Relaxed structures from a DFT study of N at the coincidence interface of Cu(111) with N-terminated WC-type TaN(0001)

They can include metastable forms and reference structures, such as a clean host or a free molecule. Learned potentials proposed many of the starting structures, and made any amorphous part.

A periodic cell (Cu84N37Ta27), relaxed in r2SCAN with the first 30 atoms held:
148
Lattice="7.5849 4.3791 0 -7.5849 4.3791 0 0 0 23.9352" pbc="T T T"
Ta 0.839 1.458 19.832
Ta -1.682 2.921 19.832
Ta 3.375 2.921 19.832
Ta -4.218 4.385 19.832
Ta 0.839 4.386 19.832
Ta 5.896 4.386 19.832
Ta -1.69 5.837 19.832
Ta 3.367 5.837 19.832
Ta 0.846 7.3 19.832
N -3.373 2.922 20.979
N 1.684 2.921 20.979
N -0.844 7.301 20.979
N -0.844 1.462 21.097
N -5.901 4.381 21.088
N -0.844 4.381 21.088
N 4.212 4.381 21.088
N -3.372 5.841 21.097
N 1.684 5.841 21.097
Cu 0.449 0.778 22.65
Cu -0.899 2.923 22.65
Cu 4.158 2.923 22.65
Cu -4.611 5.063 22.65
Cu 0.446 5.063 22.65
Cu 5.502 5.063 22.65
Cu -2.079 5.157 22.65
Cu 2.977 5.157 22.65
Cu 1.63 7.302 22.65
Cu -3.373 2.922 22.855
Cu 1.684 2.921 22.855
Cu -0.844 7.301 22.855
Cu -2.103 2.169 0.833
Cu 0.397 2.195 0.829
Cu 2.956 2.169 0.829
Cu -5.901 4.38 0.764
Cu -3.357 4.398 0.828
Cu -0.844 4.38 0.767
Cu 1.7 4.396 0.833
Cu 4.213 4.381 0.765
Cu 6.757 4.399 0.829
Cu 0.428 6.548 0.827
Cu -2.129 6.577 0.833
Cu 2.925 6.575 0.83
Cu -0.844 1.463 2.886
Cu 1.682 1.455 2.862
Cu 2.958 3.649 2.864
Cu -4.638 3.657 2.862
Cu -2.103 3.654 2.862
Cu 0.418 3.654 2.864
Cu 5.476 3.66 2.865
Cu -3.37 5.842 2.886
Cu -0.843 5.835 2.864
Cu 1.684 5.841 2.886
Cu 4.207 5.834 2.864
Cu 0.429 8.031 2.861
Cu 0.42 0.736 4.919
Cu -3.369 2.924 4.921
Cu -0.845 2.927 4.922
Cu 1.691 2.92 4.921
Cu 4.227 2.926 4.923
Cu -4.627 5.116 4.92
Cu -2.097 5.116 4.922
Cu 0.425 5.106 4.923
Cu 2.95 5.105 4.923
Cu 5.476 5.12 4.925
Cu -0.837 7.304 4.921
Cu 1.69 7.298 4.919
Cu -5.894 4.384 6.934
Cu -2.1 2.199 6.99
Cu 0.409 2.199 6.973
Cu 2.974 2.205 6.976
Cu -3.352 4.396 6.973
Cu -0.838 4.383 6.969
Cu 1.685 4.383 6.99
Cu 4.218 4.384 6.965
Cu 6.727 4.395 6.976
Cu -2.099 6.57 6.99
Cu 0.43 6.554 6.973
Cu 2.954 6.551 6.975
Cu 1.699 1.525 8.962
Cu -4.581 3.615 8.961
Cu -2.089 3.677 9.04
Cu 0.399 3.654 9.039
Cu 2.967 3.675 9.038
Cu 5.457 3.653 9.038
Cu -0.825 5.819 9.039
Cu 4.232 5.819 9.038
Cu 0.368 8.009 8.961
Cu -0.867 1.48 9.104
Cu 1.692 5.809 9.104
Cu -3.338 5.861 9.104
N -5.896 4.381 10.156
Cu -3.366 2.912 10.981
Cu 1.697 2.93 10.981
Cu -0.851 7.304 10.98
Cu -0.916 2.944 11.172
Cu 4.188 2.942 11.172
Cu 0.444 5.035 11.172
Cu 2.987 5.126 11.172
Cu 5.48 5.076 11.171
Cu -2.046 5.166 11.172
Cu 0.372 0.833 11.294
Cu -4.518 5.108 11.292
Cu 1.628 7.204 11.292
N -0.843 4.383 12.74
N -0.831 1.461 12.752
N 4.213 4.383 12.75
N -3.381 5.833 12.753
N 1.68 5.855 12.752
N -3.373 2.928 12.865
N 1.68 2.92 12.865
N -5.901 4.384 12.867
N -0.839 7.3 12.865
Ta 0.843 1.465 14.046
Ta -1.682 2.921 14.01
Ta 3.375 2.925 14.018
Ta -4.213 4.38 14.046
Ta 0.841 4.386 14.01
Ta 5.894 4.385 14.018
Ta -1.69 5.839 14.01
Ta 3.37 5.837 14.019
Ta 0.84 7.301 14.046
N -0.846 1.463 15.51
N -3.37 2.919 15.514
N 1.687 2.925 15.514
N -5.9 4.382 15.536
N -0.843 4.382 15.498
N 4.213 4.382 15.504
N -3.371 5.842 15.51
N 1.685 5.84 15.51
N -0.847 7.301 15.514
Ta 0.842 1.464 16.934
Ta -1.686 2.922 16.924
Ta 3.37 2.923 16.925
Ta -4.213 4.381 16.934
Ta 0.842 4.382 16.924
Ta 5.897 4.382 16.926
Ta -1.687 5.841 16.923
Ta 3.37 5.841 16.926
Ta 0.84 7.3 16.934
N -0.846 1.463 18.346
N -3.371 2.92 18.34
N 1.685 2.924 18.34
N -5.9 4.382 18.349
N -0.844 4.382 18.342
N 4.213 4.382 18.344
N -3.371 5.842 18.346
N 1.685 5.839 18.346
N -0.846 7.3 18.34

A periodic cell (Cu84N37Ta27), relaxed in r2SCAN with the first 30 atoms held:
148
Lattice="7.5849 4.3791 0 -7.5849 4.3791 0 0 0 23.9352" pbc="T T T"
Ta 0.839 1.458 19.832
Ta -1.682 2.921 19.832
Ta 3.375 2.921 19.832
Ta -4.218 4.385 19.832
Ta 0.839 4.386 19.832
Ta 5.896 4.386 19.832
Ta -1.69 5.837 19.832
Ta 3.367 5.837 19.832
Ta 0.846 7.3 19.832
N -3.373 2.922 20.979
N 1.684 2.921 20.979
N -0.844 7.301 20.979
N -0.844 1.462 21.097
N -5.901 4.381 21.088
N -0.844 4.381 21.088
N 4.212 4.381 21.088
N -3.372 5.841 21.097
N 1.684 5.841 21.097
Cu 0.449 0.778 22.65
Cu -0.899 2.923 22.65
Cu 4.158 2.923 22.65
Cu -4.611 5.063 22.65
Cu 0.446 5.063 22.65
Cu 5.502 5.063 22.65
Cu -2.079 5.157 22.65
Cu 2.977 5.157 22.65
Cu 1.63 7.302 22.65
Cu -3.373 2.922 22.855
Cu 1.684 2.921 22.855
Cu -0.844 7.301 22.855
Cu -2.104 2.172 0.832
Cu 0.396 2.199 0.829
Cu 2.955 2.174 0.832
Cu -5.902 4.384 0.765
Cu -3.36 4.404 0.829
Cu -0.848 4.382 0.765
Cu 1.7 4.398 0.831
Cu 4.211 4.387 0.766
Cu 6.756 4.401 0.829
Cu -2.129 6.579 0.833
Cu 0.425 6.55 0.832
Cu 2.922 6.578 0.831
Cu -0.848 1.47 2.883
Cu 1.684 1.463 2.862
Cu -4.641 3.664 2.866
Cu -2.109 3.661 2.864
Cu 0.417 3.662 2.863
Cu 2.963 3.661 2.863
Cu 5.475 3.664 2.864
Cu -0.847 5.834 2.867
Cu 1.683 5.842 2.89
Cu 4.204 5.845 2.867
Cu -3.368 5.851 2.89
Cu 0.427 8.034 2.862
Cu 0.423 0.742 4.899
Cu -3.373 2.934 4.934
Cu -0.853 2.944 4.914
Cu 1.706 2.945 4.913
Cu 4.224 2.935 4.935
Cu -4.621 5.126 4.926
Cu -2.107 5.12 4.931
Cu 0.423 5.115 4.936
Cu 2.951 5.122 4.93
Cu 5.465 5.128 4.92
Cu -0.842 7.292 4.918
Cu 1.691 7.299 4.924
Cu 0.425 2.308 6.92
Cu 6.653 4.343 6.934
Cu -5.829 4.352 6.934
Cu -2.121 2.217 7.003
Cu 2.982 2.216 7.002
Cu -3.359 4.396 7.008
Cu -0.851 4.41 6.988
Cu 1.694 4.415 7.01
Cu 4.195 4.39 6.986
Cu -2.118 6.561 7.008
Cu 0.431 6.553 7.004
Cu 2.957 6.566 7.006
N 0.398 0.771 8.037
Cu 1.791 1.488 9.132
Cu -4.628 3.632 9.07
Cu 5.433 3.637 9.077
Cu -2.103 3.685 9.071
Cu 0.4 3.68 9.078
Cu 2.961 3.682 9.076
Cu -3.348 5.842 9.141
Cu -0.832 5.821 9.075
Cu 1.694 5.831 9.142
Cu 4.214 5.826 9.066
Cu 0.432 7.962 9.129
Cu -0.904 1.503 9.237
Cu -3.364 2.915 10.993
Cu 1.692 2.942 11.013
Cu -0.856 7.284 11.011
Cu -0.901 2.935 11.23
Cu 4.161 2.91 11.204
Cu -4.598 5.057 11.209
Cu 0.454 5.066 11.206
Cu 5.491 5.054 11.225
Cu -2.083 5.152 11.207
Cu 2.977 5.155 11.208
Cu 1.636 7.286 11.213
Cu 0.45 0.78 11.254
N -0.84 1.463 12.771
N -5.899 4.382 12.76
N -0.842 4.383 12.759
N 4.213 4.385 12.761
N -3.372 5.842 12.765
N 1.684 5.846 12.766
N -3.369 2.922 12.871
N 1.682 2.924 12.884
N -0.847 7.303 12.881
Ta 0.842 1.458 14.03
Ta -1.682 2.923 14.023
Ta 3.376 2.922 14.022
Ta -4.216 4.386 14.019
Ta 0.841 4.386 14.025
Ta 5.897 4.387 14.026
Ta -1.687 5.837 14.022
Ta 3.367 5.837 14.021
Ta 0.847 7.302 14.023
N -0.843 1.462 15.512
N -3.371 2.922 15.513
N 1.685 2.922 15.517
N -5.899 4.381 15.51
N -0.843 4.382 15.509
N 4.213 4.382 15.509
N -3.372 5.841 15.509
N 1.685 5.841 15.51
N -0.843 7.301 15.516
Ta 0.842 1.462 16.929
Ta -1.686 2.922 16.928
Ta 3.37 2.922 16.928
Ta -4.214 4.381 16.927
Ta 0.842 4.381 16.928
Ta 5.899 4.381 16.928
Ta -1.686 5.842 16.927
Ta 3.371 5.842 16.927
Ta 0.842 7.301 16.928
N -0.844 1.462 18.347
N -3.372 2.922 18.34
N 1.685 2.922 18.34
N -5.9 4.381 18.345
N -0.844 4.381 18.345
N 4.213 4.381 18.345
N -3.372 5.841 18.345
N 1.685 5.841 18.346
N -0.844 7.301 18.34

A periodic cell (Cu84N37Ta27), relaxed in r2SCAN with the first 30 atoms held:
148
Lattice="7.5849 4.3791 0 -7.5849 4.3791 0 0 0 23.9352" pbc="T T T"
Ta 0.839 1.458 19.832
Ta -1.682 2.921 19.832
Ta 3.375 2.921 19.832
Ta -4.218 4.385 19.832
Ta 0.839 4.386 19.832
Ta 5.896 4.386 19.832
Ta -1.69 5.837 19.832
Ta 3.367 5.837 19.832
Ta 0.846 7.3 19.832
N -3.373 2.922 20.979
N 1.684 2.921 20.979
N -0.844 7.301 20.979
N -0.844 1.462 21.097
N -5.901 4.381 21.088
N -0.844 4.381 21.088
N 4.212 4.381 21.088
N -3.372 5.841 21.097
N 1.684 5.841 21.097
Cu 0.449 0.778 22.65
Cu -0.899 2.923 22.65
Cu 4.158 2.923 22.65
Cu -4.611 5.063 22.65
Cu 0.446 5.063 22.65
Cu 5.502 5.063 22.65
Cu -2.079 5.157 22.65
Cu 2.977 5.157 22.65
Cu 1.63 7.302 22.65
Cu -3.373 2.922 22.855
Cu 1.684 2.921 22.855
Cu -0.844 7.301 22.855
Cu -2.101 2.171 0.832
Cu 0.398 2.196 0.831
Cu 2.954 2.169 0.83
Cu -5.901 4.379 0.767
Cu -3.359 4.397 0.832
Cu -0.846 4.381 0.767
Cu 1.699 4.397 0.83
Cu 4.213 4.381 0.767
Cu 6.758 4.397 0.833
Cu 0.425 6.547 0.832
Cu -2.132 6.578 0.833
Cu 2.927 6.573 0.833
Cu -0.842 1.463 2.888
Cu 1.682 1.452 2.865
Cu -4.638 3.652 2.869
Cu -2.104 3.656 2.868
Cu 0.415 3.659 2.865
Cu 2.96 3.654 2.864
Cu 5.479 3.661 2.868
Cu -3.373 5.843 2.889
Cu -0.851 5.837 2.868
Cu 1.686 5.84 2.889
Cu 4.216 5.837 2.869
Cu 0.43 8.026 2.867
Cu 0.423 0.72 4.925
Cu -3.366 2.924 4.93
Cu -0.849 2.929 4.925
Cu 1.691 2.924 4.902
Cu 4.233 2.93 4.926
Cu -4.629 5.102 4.925
Cu -2.107 5.115 4.933
Cu 0.415 5.123 4.924
Cu 2.963 5.122 4.926
Cu 5.485 5.117 4.934
Cu -0.838 7.303 4.927
Cu 1.692 7.3 4.932
Cu 0.346 2.142 6.953
Cu -2.111 2.193 7.004
Cu 3.04 2.151 6.953
Cu -5.894 4.355 6.984
Cu -3.361 4.376 7.006
Cu -0.864 4.398 6.985
Cu 4.242 4.399 6.985
Cu 6.732 4.376 7.002
Cu 1.685 4.48 6.952
Cu -2.088 6.567 7.003
Cu 0.426 6.59 7.003
Cu 2.959 6.582 7.005
N 1.691 2.925 8.072
Cu 1.713 1.341 9.143
Cu -0.863 1.446 9.143
Cu -4.642 3.627 9.07
Cu 5.482 3.649 9.067
Cu -2.123 3.674 9.071
Cu 0.304 3.69 9.144
Cu 3.047 3.738 9.146
Cu -3.342 5.83 9.143
Cu -0.836 5.845 9.067
Cu 4.245 5.848 9.071
Cu 1.685 5.871 9.143
Cu 0.42 8.033 9.067
Cu -3.369 2.923 11.003
Cu 1.687 2.922 11.017
Cu -0.841 7.301 11
Cu 0.437 0.777 11.217
Cu -0.91 2.915 11.214
Cu 4.172 2.912 11.218
Cu -4.593 5.056 11.215
Cu 0.455 5.078 11.219
Cu 5.502 5.061 11.2
Cu -2.071 5.156 11.199
Cu 2.981 5.175 11.215
Cu 1.633 7.308 11.199
N -0.842 1.463 12.768
N -5.899 4.382 12.76
N -0.845 4.383 12.76
N 4.214 4.385 12.761
N -3.374 5.844 12.768
N 1.684 5.841 12.768
N -3.372 2.922 12.874
N 1.685 2.923 12.882
N -0.844 7.302 12.873
Ta 0.84 1.457 14.024
Ta -1.681 2.923 14.019
Ta 3.377 2.923 14.024
Ta -4.217 4.386 14.02
Ta 0.839 4.386 14.025
Ta 5.897 4.385 14.023
Ta -1.688 5.839 14.022
Ta 3.368 5.837 14.02
Ta 0.846 7.302 14.022
N -0.844 1.462 15.51
N -3.372 2.922 15.514
N 1.685 2.922 15.516
N -5.899 4.381 15.508
N -0.844 4.382 15.508
N 4.213 4.382 15.508
N -3.372 5.842 15.51
N 1.685 5.842 15.509
N -0.843 7.301 15.514
Ta 0.842 1.462 16.927
Ta -1.687 2.922 16.927
Ta 3.37 2.922 16.928
Ta -4.214 4.381 16.927
Ta 0.842 4.381 16.928
Ta 5.899 4.381 16.927
Ta -1.686 5.842 16.927
Ta 3.37 5.841 16.927
Ta 0.842 7.301 16.927
N -0.844 1.462 18.345
N -3.372 2.922 18.338
N 1.685 2.922 18.34
N -5.9 4.381 18.345
N -0.844 4.381 18.345
N 4.213 4.382 18.344
N -3.372 5.841 18.346
N 1.684 5.841 18.346
N -0.844 7.301 18.339

A periodic cell (Cu84N37Ta27), relaxed in r2SCAN with the first 30 atoms held:
148
Lattice="7.5849 4.3791 0 -7.5849 4.3791 0 0 0 23.9352" pbc="T T T"
Ta 0.839 1.458 19.832
Ta -1.682 2.921 19.832
Ta 3.375 2.921 19.832
Ta -4.218 4.385 19.832
Ta 0.839 4.386 19.832
Ta 5.896 4.386 19.832
Ta -1.69 5.837 19.832
Ta 3.367 5.837 19.832
Ta 0.846 7.3 19.832
N -3.373 2.922 20.979
N 1.684 2.921 20.979
N -0.844 7.301 20.979
N -0.844 1.462 21.097
N -5.901 4.381 21.088
N -0.844 4.381 21.088
N 4.212 4.381 21.088
N -3.372 5.841 21.097
N 1.684 5.841 21.097
Cu 0.449 0.778 22.65
Cu -0.899 2.923 22.65
Cu 4.158 2.923 22.65
Cu -4.611 5.063 22.65
Cu 0.446 5.063 22.65
Cu 5.502 5.063 22.65
Cu -2.079 5.157 22.65
Cu 2.977 5.157 22.65
Cu 1.63 7.302 22.65
Cu -3.373 2.922 22.855
Cu 1.684 2.921 22.855
Cu -0.844 7.301 22.855
Cu -2.101 2.177 0.83
Cu 0.397 2.203 0.831
Cu 2.955 2.175 0.834
Cu -5.902 4.387 0.764
Cu -3.356 4.405 0.827
Cu -0.843 4.388 0.767
Cu 1.701 4.403 0.829
Cu 4.212 4.387 0.764
Cu 6.756 4.405 0.831
Cu -2.131 6.583 0.832
Cu 0.428 6.555 0.829
Cu 2.926 6.582 0.829
Cu -0.844 1.478 2.887
Cu 1.681 1.466 2.864
Cu -4.637 3.671 2.859
Cu -2.097 3.667 2.864
Cu 0.422 3.669 2.866
Cu 2.957 3.663 2.865
Cu 5.472 3.671 2.863
Cu 4.211 5.848 2.861
Cu -3.369 5.853 2.886
Cu -0.844 5.851 2.864
Cu 1.687 5.855 2.881
Cu 0.426 8.045 2.863
Cu 0.42 0.754 4.925
Cu -3.358 2.946 4.915
Cu -0.831 2.948 4.928
Cu 1.694 2.931 4.922
Cu 4.22 2.94 4.927
Cu -4.629 5.131 4.92
Cu -2.093 5.137 4.924
Cu 0.429 5.134 4.917
Cu 2.956 5.128 4.916
Cu 5.48 5.137 4.923
Cu -0.846 7.329 4.92
Cu 1.689 7.328 4.913
Cu 2.955 6.596 6.943
Cu -2.081 2.227 6.984
Cu 0.427 2.211 6.99
Cu 2.968 2.21 6.991
Cu -5.899 4.421 6.959
Cu -3.347 4.426 6.972
Cu -0.821 4.417 6.971
Cu 1.69 4.388 6.959
Cu 4.225 4.402 6.965
Cu 6.74 4.42 6.989
Cu -2.102 6.599 6.989
Cu 0.414 6.612 6.958
Cu -2.053 3.723 9.026
Cu 0.415 3.666 9.049
Cu 2.974 3.673 9.031
Cu 5.48 3.677 9.049
Cu -4.628 3.768 8.969
Cu 1.59 5.807 8.973
Cu 4.291 5.835 8.997
Cu -0.837 5.868 9.041
Cu 0.412 8.107 9.034
Cu -0.819 1.508 9.106
Cu 1.709 1.5 9.05
Cu -3.345 5.882 9.107
N 2.864 6.601 10.096
Cu -3.242 3.017 11.008
Cu 1.733 2.98 10.989
Cu -0.814 7.328 10.984
Cu 0.478 0.863 11.184
Cu 4.225 2.928 11.177
Cu -0.827 2.984 11.189
Cu 0.5 5.117 11.192
Cu 5.607 5.094 11.183
Cu -4.569 5.156 11.195
Cu -2.026 5.194 11.188
Cu 3.133 5.116 11.274
Cu 1.607 7.444 11.268
N -0.839 1.462 12.763
N -5.911 4.4 12.767
N -0.848 4.384 12.77
N 4.205 4.37 12.764
N -3.37 5.841 12.765
N 1.685 5.829 12.789
N -3.361 2.922 12.889
N 1.687 2.918 12.87
N -0.856 7.301 12.866
Ta 0.838 1.46 14.025
Ta -1.679 2.915 14.026
Ta 3.373 2.915 14.022
Ta -4.219 4.38 14.024
Ta 0.836 4.382 14.021
Ta 5.899 4.384 14.018
Ta -1.686 5.829 14.018
Ta 3.369 5.841 14.034
Ta 0.845 7.295 14.027
N -0.844 1.459 15.51
N -3.372 2.921 15.52
N 1.685 2.92 15.517
N -5.902 4.377 15.51
N -0.843 4.38 15.513
N 4.213 4.377 15.507
N -3.372 5.838 15.508
N 1.683 5.839 15.513
N -0.843 7.299 15.512
Ta 0.842 1.46 16.928
Ta -1.687 2.92 16.929
Ta 3.37 2.92 16.927
Ta -4.216 4.38 16.928
Ta 0.842 4.379 16.928
Ta 5.898 4.379 16.926
Ta -1.687 5.84 16.927
Ta 3.37 5.839 16.93
Ta 0.841 7.299 16.929
N -0.844 1.461 18.346
N -3.372 2.921 18.341
N 1.685 2.92 18.339
N -5.901 4.38 18.345
N -0.845 4.381 18.345
N 4.213 4.38 18.345
N -3.372 5.84 18.346
N 1.684 5.84 18.347
N -0.845 7.3 18.339

A periodic cell (Cu83N37Ta27), relaxed in r2SCAN with the first 30 atoms held:
147
Lattice="7.5849 4.3791 0 -7.5849 4.3791 0 0 0 23.9352" pbc="T T T"
Ta 0.839 1.458 19.832
Ta -1.682 2.921 19.832
Ta 3.375 2.921 19.832
Ta -4.218 4.385 19.832
Ta 0.839 4.386 19.832
Ta 5.896 4.386 19.832
Ta -1.69 5.837 19.832
Ta 3.367 5.837 19.832
Ta 0.846 7.3 19.832
N -3.373 2.922 20.979
N 1.684 2.921 20.979
N -0.844 7.301 20.979
N -0.844 1.462 21.097
N -5.901 4.381 21.088
N -0.844 4.381 21.088
N 4.212 4.381 21.088
N -3.372 5.841 21.097
N 1.684 5.841 21.097
Cu 0.449 0.778 22.65
Cu -0.899 2.923 22.65
Cu 4.158 2.923 22.65
Cu -4.611 5.063 22.65
Cu 0.446 5.063 22.65
Cu 5.502 5.063 22.65
Cu -2.079 5.157 22.65
Cu 2.977 5.157 22.65
Cu 1.63 7.302 22.65
Cu -3.373 2.922 22.855
Cu 1.684 2.921 22.855
Cu -0.844 7.301 22.855
Cu -2.111 2.17 0.839
Cu 0.39 2.195 0.832
Cu 2.947 2.169 0.836
Cu -5.909 4.38 0.768
Cu -3.367 4.398 0.834
Cu -0.853 4.38 0.771
Cu 1.692 4.396 0.838
Cu 4.204 4.38 0.77
Cu 6.748 4.398 0.834
Cu 0.418 6.549 0.833
Cu -2.137 6.577 0.838
Cu 2.917 6.575 0.833
Cu -0.861 1.463 2.893
Cu 1.665 1.455 2.873
Cu 2.941 3.649 2.876
Cu -4.656 3.657 2.873
Cu -2.12 3.654 2.874
Cu 0.401 3.652 2.872
Cu 5.458 3.659 2.875
Cu -3.387 5.842 2.898
Cu -0.86 5.834 2.874
Cu 1.668 5.841 2.894
Cu 4.19 5.835 2.872
Cu 0.413 8.031 2.87
Cu 0.393 0.736 4.934
Cu -3.395 2.924 4.937
Cu -0.868 2.926 4.935
Cu 1.666 2.919 4.938
Cu 4.201 2.927 4.943
Cu -4.653 5.116 4.938
Cu -2.122 5.116 4.94
Cu 0.402 5.103 4.934
Cu 2.926 5.107 4.937
Cu 5.448 5.121 4.935
Cu -0.861 7.304 4.93
Cu 1.664 7.297 4.936
Cu -2.129 2.2 7.008
Cu 0.382 2.195 6.996
Cu 2.941 2.205 7.003
Cu -5.933 4.383 6.952
Cu -3.386 4.395 6.994
Cu -0.868 4.379 6.984
Cu 1.657 4.386 7.009
Cu 4.183 4.39 6.984
Cu 6.684 4.393 6.989
Cu 0.391 6.547 6.989
Cu -2.128 6.573 7.007
Cu 2.921 6.557 6.999
Cu 1.68 1.524 9.013
Cu -4.625 3.637 8.996
Cu 0.303 7.999 8.971
Cu -0.896 1.474 9.13
Cu 5.396 3.646 9.07
Cu -2.13 3.678 9.059
Cu 0.365 3.657 9.053
Cu 2.932 3.68 9.064
Cu -0.886 5.804 9.068
Cu 1.648 5.824 9.133
Cu 4.199 5.833 9.064
Cu -3.389 5.854 9.121
N -5.964 4.365 10.121
Cu -3.429 2.967 10.989
Cu 1.649 2.95 10.989
Cu -0.889 7.287 10.993
Cu 4.102 2.865 11.215
Cu -0.963 2.952 11.183
Cu 0.391 5.07 11.19
Cu 2.959 5.139 11.185
Cu 5.465 5.061 11.192
Cu -2.195 5.165 11.216
Cu 0.438 0.838 11.329
Cu 1.647 7.291 11.337
N -0.824 1.462 12.745
N -0.839 4.384 12.748
N 4.218 4.387 12.75
N -3.336 5.857 12.773
N 1.687 5.859 12.751
N -3.367 2.931 12.856
N 1.69 2.926 12.861
N -5.912 4.353 12.862
N -0.829 7.302 12.875
Ta 0.853 1.462 14.036
Ta -1.675 2.917 14.013
Ta 3.38 2.917 14.004
Ta -4.213 4.4 13.986
Ta 0.846 4.384 14.008
Ta 5.898 4.387 14.018
Ta -1.68 5.836 14.017
Ta 3.377 5.838 14.015
Ta 0.841 7.301 14.056
N -0.84 1.463 15.506
N -3.366 2.92 15.503
N 1.689 2.922 15.511
N -5.898 4.383 15.53
N -0.837 4.378 15.5
N 4.217 4.382 15.502
N -3.368 5.841 15.506
N 1.69 5.838 15.507
N -0.845 7.304 15.52
Ta 0.845 1.463 16.931
Ta -1.684 2.921 16.922
Ta 3.373 2.922 16.922
Ta -4.211 4.381 16.922
Ta 0.845 4.38 16.923
Ta 5.9 4.382 16.926
Ta -1.685 5.841 16.925
Ta 3.374 5.841 16.922
Ta 0.844 7.3 16.936
N -0.844 1.463 18.346
N -3.371 2.922 18.337
N 1.687 2.924 18.339
N -5.897 4.382 18.346
N -0.842 4.381 18.342
N 4.214 4.382 18.343
N -3.371 5.841 18.343
N 1.687 5.839 18.346
N -0.844 7.3 18.341

A periodic cell (Cu84N37Ta27), relaxed in r2SCAN with the first 30 atoms held:
148
Lattice="7.5849 4.3791 0 -7.5849 4.3791 0 0 0 23.9352" pbc="T T T"
Ta 0.839 1.458 19.832
Ta -1.682 2.921 19.832
Ta 3.375 2.921 19.832
Ta -4.218 4.385 19.832
Ta 0.839 4.386 19.832
Ta 5.896 4.386 19.832
Ta -1.69 5.837 19.832
Ta 3.367 5.837 19.832
Ta 0.846 7.3 19.832
N -3.373 2.922 20.979
N 1.684 2.921 20.979
N -0.844 7.301 20.979
N -0.844 1.462 21.097
N -5.901 4.381 21.088
N -0.844 4.381 21.088
N 4.212 4.381 21.088
N -3.372 5.841 21.097
N 1.684 5.841 21.097
Cu 0.449 0.778 22.65
Cu -0.899 2.923 22.65
Cu 4.158 2.923 22.65
Cu -4.611 5.063 22.65
Cu 0.446 5.063 22.65
Cu 5.502 5.063 22.65
Cu -2.079 5.157 22.65
Cu 2.977 5.157 22.65
Cu 1.63 7.302 22.65
Cu -3.373 2.922 22.855
Cu 1.684 2.921 22.855
Cu -0.844 7.301 22.855
Cu -2.103 2.169 0.825
Cu 0.395 2.196 0.822
Cu 2.956 2.168 0.822
Cu -5.902 4.381 0.753
Cu -3.357 4.399 0.822
Cu -0.845 4.381 0.761
Cu 1.7 4.397 0.824
Cu 4.212 4.38 0.758
Cu 6.755 4.4 0.822
Cu 0.427 6.547 0.822
Cu -2.131 6.576 0.825
Cu 2.924 6.574 0.823
Cu 1.68 1.454 2.841
Cu 2.957 3.649 2.85
Cu -4.64 3.657 2.841
Cu 0.428 8.031 2.84
Cu -0.848 1.465 2.876
Cu -2.104 3.654 2.851
Cu 0.415 3.654 2.853
Cu 5.475 3.661 2.851
Cu -3.369 5.843 2.875
Cu -0.845 5.834 2.853
Cu 1.682 5.837 2.876
Cu 4.205 5.833 2.851
Cu 0.42 0.734 4.891
Cu -3.381 2.926 4.891
Cu -0.851 2.93 4.911
Cu 1.688 2.911 4.891
Cu 4.226 2.928 4.908
Cu -4.634 5.113 4.891
Cu -2.098 5.116 4.91
Cu 0.419 5.102 4.911
Cu 2.948 5.1 4.909
Cu 5.468 5.119 4.909
Cu -0.833 7.308 4.891
Cu 1.686 7.301 4.891
Cu 0.404 2.192 6.937
Cu 2.975 2.196 6.937
Cu -5.897 4.384 6.917
Cu -3.36 4.4 6.937
Cu 6.731 4.402 6.936
Cu 0.434 6.557 6.937
Cu 2.941 6.552 6.937
Cu -2.138 2.218 6.953
Cu 1.683 4.341 6.953
Cu -0.841 4.383 6.983
Cu 4.215 4.384 6.973
Cu -2.067 6.589 6.954
Cu 1.7 1.475 8.925
Cu -4.629 3.638 8.925
Cu 0.409 8.037 8.924
Cu -0.932 1.514 8.968
Cu 0.388 3.612 9.048
Cu 2.973 3.634 9.036
Cu -2.123 3.705 9.048
Cu 5.487 3.681 9.036
Cu 1.691 5.738 8.969
Cu -0.786 5.832 9.048
Cu 4.19 5.833 9.037
Cu -3.28 5.897 8.97
Cu 0.232 0.877 10.89
Cu -4.415 5.207 10.894
Cu 1.661 7.064 10.892
Cu -3.41 2.939 10.973
Cu 1.694 2.88 10.972
Cu -0.806 7.33 10.972
Cu -0.943 2.946 11.186
Cu 4.222 2.952 11.17
Cu 0.455 5.013 11.186
Cu 2.975 5.092 11.169
Cu 5.453 5.103 11.171
Cu -2.034 5.188 11.185
N -5.9 4.381 11.665
N -0.844 4.383 12.741
N 4.213 4.384 12.739
N -0.833 1.466 12.769
N -3.377 5.831 12.77
N 1.676 5.852 12.77
N -3.399 2.936 12.865
N 1.685 2.894 12.864
N -0.819 7.317 12.865
N -5.901 4.382 12.961
Ta -1.683 2.932 14.015
Ta 3.376 2.919 14.008
Ta 0.832 4.381 14.015
Ta 5.898 4.388 14.008
Ta -1.681 5.834 14.016
Ta 3.364 5.838 14.008
Ta 0.812 1.507 14.076
Ta -4.161 4.386 14.077
Ta 0.818 7.254 14.076
N -0.853 1.467 15.515
N -3.368 2.918 15.521
N 1.686 2.928 15.521
N -5.9 4.382 15.529
N -0.844 4.382 15.508
N 4.213 4.381 15.497
N -3.364 5.847 15.515
N 1.685 5.831 15.515
N -0.849 7.299 15.521
Ta 0.842 1.461 16.938
Ta -1.688 2.922 16.929
Ta 3.371 2.924 16.925
Ta -4.217 4.382 16.938
Ta 0.842 4.381 16.929
Ta 5.896 4.382 16.925
Ta -1.686 5.842 16.929
Ta 3.37 5.839 16.925
Ta 0.843 7.302 16.938
N -0.846 1.462 18.346
N -3.372 2.92 18.34
N 1.685 2.923 18.34
N -0.844 4.382 18.344
N 4.213 4.381 18.341
N -3.372 5.843 18.346
N 1.685 5.84 18.346
N -0.845 7.301 18.34
N -5.901 4.382 18.35
